Relaxed structures from a DFT study of the reaction O-Hf(OiPr)3* + H2O → O-Hf(OH)(OiPr)2* + iPrOH (co-reactant's ligand exchange; following O-H* + Hf(OiPr)4 → O-Hf(OiPr)3* + iPrOH; the grafted Hf is bonded to one O and one OH of the surface) on α-cristobalite SiO2(101) with 4.9 single silanols per nm²

They can include metastable forms and reference structures, such as a clean host or a free molecule. Learned potentials proposed many of the starting structures, and made any amorphous part.

A slab (C6H30HfO67Si32), relaxed in r2SCAN+rVV10 with the first 40 atoms held:
136
Lattice="12.8567 0 0 -2.0524 12.6918 0 0 0 27.5" pbc="T T F"
H 7.08 2.814 6
H 3.353 5.987 6
H -0.375 9.16 6
H 8.755 12.333 6
H 1.73 0.184 6.474
H 10.859 3.357 6.474
H 7.132 6.53 6.474
H 3.405 9.703 6.474
O 5.86 1.102 7.332
O 2.133 4.275 7.332
O 11.262 7.448 7.332
O 7.535 10.621 7.332
Si 6.589 2.542 7.355
Si 2.862 5.715 7.355
Si -0.866 8.888 7.355
Si 8.264 12.061 7.355
Si 2.254 0.294 7.843
O 9.266 0.518 7.774
Si 11.383 3.467 7.843
O 5.539 3.691 7.774
Si 7.656 6.64 7.843
O 1.812 6.864 7.774
Si 3.929 9.813 7.843
O 10.942 10.037 7.774
O 0 2.816 7.898
O 9.129 5.989 7.898
O 5.402 9.162 7.898
O 1.675 12.335 7.898
Si 5.232 0.017 8.345
O 2.383 1.84 8.29
Si 1.505 3.19 8.345
O 11.512 5.013 8.29
Si 10.634 6.363 8.345
O 7.785 8.186 8.29
Si 6.907 9.536 8.345
O 4.058 11.358 8.29
O 7.806 2.577 8.414
O 4.078 5.75 8.414
O 0.351 8.923 8.414
O 9.48 12.096 8.414
Si 9.108 1.72 8.85
Si 1.648 8.062 8.848
Si 10.779 11.238 8.849
O 10.407 2.677 8.864
Si 5.377 4.893 8.855
O 6.68 5.847 8.863
O 2.952 9.018 8.865
O -0.774 12.193 8.863
O 5.255 0.68 9.817
O 1.541 3.832 9.823
O 10.634 7.001 9.829
O 6.929 10.148 9.838
O 8.946 1.133 10.349
O 1.436 7.46 10.33
O 10.574 10.664 10.342
O 5.185 4.333 10.359
O 0.083 2.175 11.235
O 1.775 11.684 11.193
Si 4.583 0.421 11.257
Si 0.876 3.587 11.267
O 9.195 5.375 11.299
Si 9.993 6.784 11.293
O 5.484 8.513 11.323
Si 6.297 9.908 11.298
O 3.574 1.616 11.637
O -0.136 4.797 11.604
O 8.996 8.004 11.648
O 5.287 11.136 11.623
Si 9.445 1.374 11.872
Si 5.675 4.529 11.892
Si 1.943 7.668 11.852
Si -1.75 10.874 11.856
O -0.286 10.225 12.032
O 7.141 3.889 12.106
O 3.407 7.028 12.065
O 10.905 0.75 12.15
O 9.543 2.939 12.227
O 2.096 9.238 12.195
O -1.607 12.441 12.222
O 5.797 6.087 12.3
Si 1.255 10.616 12.306
O 5.77 0.436 12.368
Si 12.461 1.118 12.372
O 2.025 3.585 12.404
Si 8.675 4.294 12.393
O 11.177 6.786 12.392
Si 4.928 7.445 12.42
O 7.456 9.956 12.422
Si 5.06 12.313 12.694
O 8.381 0.6 12.828
Si 3.354 2.745 12.789
O 4.633 3.737 12.843
Si -0.367 5.918 12.753
O 0.904 6.918 12.839
Si 8.806 9.132 12.803
O 10.069 10.136 12.846
O 1.523 11.266 13.745
O -0.15 1.775 13.844
O 8.809 4.886 13.895
O 5.149 8.038 13.907
H 0.762 1.744 14.169
O 3.03 2.081 14.225
H 9.695 5.101 14.211
O -0.693 5.199 14.176
O 4.725 11.622 14.166
H -0.359 4.305 14.306
O 8.674 8.498 14.284
H 4.523 8.599 14.407
H 5.244 10.852 14.435
H 7.903 7.951 14.457
H 3.739 1.595 14.71
H 6.714 1.683 14.945
Hf 2.639 11.437 15.329
H -0.91 11.664 15.314
O 5.01 0.692 15.521
H 5 3.376 15.519
O 3.752 9.764 15.617
H -0.845 9.959 15.787
C 6.108 1.546 15.852
C -0.993 10.974 16.158
C 5.589 2.9 16.301
H 3.472 9.149 16.3
H 6.425 3.559 16.541
H 10.853 11.047 16.563
H 5.281 12.609 16.592
O 1.341 11.142 16.687
H 2.043 0.755 16.879
C 6.956 0.887 16.927
H 7.82 1.506 17.176
H 4.964 2.786 17.19
C 0.038 11.32 17.219
C 1.947 0.056 17.715
H 6.362 0.743 17.833
H -0.062 10.629 18.065
H 0.971 0.205 18.18
H 2.721 0.289 18.447

A slab (C6H30HfO67Si32), relaxed in r2SCAN+rVV10 with the first 40 atoms held:
136
Lattice="12.8567 0 0 -2.0524 12.6918 0 0 0 27.5" pbc="T T F"
H 7.08 2.814 6
H 3.353 5.987 6
H -0.375 9.16 6
H 8.755 12.333 6
H 1.73 0.184 6.474
H 10.859 3.357 6.474
H 7.132 6.53 6.474
H 3.405 9.703 6.474
O 5.86 1.102 7.332
O 2.133 4.275 7.332
O 11.262 7.448 7.332
O 7.535 10.621 7.332
Si 6.589 2.542 7.355
Si 2.862 5.715 7.355
Si -0.866 8.888 7.355
Si 8.264 12.061 7.355
Si 2.254 0.294 7.843
O 9.266 0.518 7.774
Si 11.383 3.467 7.843
O 5.539 3.691 7.774
Si 7.656 6.64 7.843
O 1.812 6.864 7.774
Si 3.929 9.813 7.843
O 10.942 10.037 7.774
O 0 2.816 7.898
O 9.129 5.989 7.898
O 5.402 9.162 7.898
O 1.675 12.335 7.898
Si 5.232 0.017 8.345
O 2.383 1.84 8.29
Si 1.505 3.19 8.345
O 11.512 5.013 8.29
Si 10.634 6.363 8.345
O 7.785 8.186 8.29
Si 6.907 9.536 8.345
O 4.058 11.358 8.29
O 7.806 2.577 8.414
O 4.078 5.75 8.414
O 0.351 8.923 8.414
O 9.48 12.096 8.414
Si 1.649 8.062 8.848
Si 10.779 11.238 8.848
Si 9.108 1.72 8.85
O 10.407 2.677 8.864
Si 5.377 4.893 8.853
O 6.68 5.848 8.863
O 2.951 9.019 8.865
O -0.774 12.192 8.864
O 5.257 0.681 9.817
O 1.542 3.828 9.825
O 10.635 7 9.829
O 6.925 10.154 9.837
O 8.945 1.134 10.35
O 1.442 7.452 10.328
O 10.57 10.662 10.34
O 5.184 4.326 10.352
O 0.093 2.165 11.238
O 1.777 11.679 11.178
Si 4.586 0.416 11.257
Si 0.884 3.579 11.272
O 9.211 5.36 11.298
Si 9.999 6.775 11.294
O 5.493 8.505 11.314
Si 6.298 9.904 11.298
O 3.577 1.606 11.648
O -0.13 4.787 11.612
O 5.281 11.121 11.641
O 8.996 7.987 11.655
Si 1.953 7.66 11.848
Si 9.448 1.364 11.873
Si 5.681 4.522 11.882
Si -1.748 10.864 11.853
O -0.282 10.214 12.018
O 10.909 0.74 12.142
O 7.147 3.88 12.09
O 3.418 7.024 12.065
O 9.546 2.927 12.24
O 2.103 9.233 12.183
O -1.604 12.43 12.225
O 5.809 6.08 12.286
Si 1.259 10.608 12.287
O 5.77 0.423 12.372
Si 12.464 1.107 12.371
O 2.033 3.579 12.409
Si 8.678 4.284 12.391
O 11.186 6.782 12.391
Si 4.942 7.437 12.414
O 7.464 9.952 12.415
Si 5.059 12.303 12.708
O 8.387 0.582 12.826
Si 3.363 2.741 12.796
O 4.639 3.737 12.837
Si -0.359 5.914 12.755
O 0.913 6.914 12.837
Si 8.808 9.123 12.804
O 10.077 10.121 12.845
O 1.529 11.26 13.726
O -0.153 1.762 13.845
O 8.8 4.885 13.891
O 5.176 8.025 13.9
H 0.757 1.732 14.173
O 3.045 2.09 14.239
H 9.682 5.106 14.212
O -0.683 5.205 14.183
O 4.727 11.625 14.187
H -0.351 4.311 14.318
O 8.666 8.497 14.287
H 4.556 8.587 14.408
H 7.883 7.965 14.459
H 5.255 10.863 14.461
H 3.727 1.55 14.706
H 6.142 2.754 14.7
H 7.4 1.592 15.153
H -0.896 11.524 15.229
Hf 2.624 11.365 15.325
C 6.641 2.275 15.542
O 4.89 0.614 15.611
O 3.776 9.714 15.602
H -0.813 9.794 15.592
C -0.991 10.78 16.024
H 7.147 3.05 16.12
H 3.507 9.09 16.281
C 5.644 1.527 16.408
H 10.84 10.807 16.398
O 1.323 10.938 16.65
H 4.928 2.243 16.834
H 2.012 0.524 16.928
H 7.033 0.045 17.127
C -0.002 11.073 17.139
C 6.315 0.764 17.537
C -0.181 12.468 17.713
H -0.127 10.332 17.939
H 5.575 0.228 18.135
H -1.183 12.588 18.13
H 6.865 1.438 18.198
H 0.548 12.657 18.503
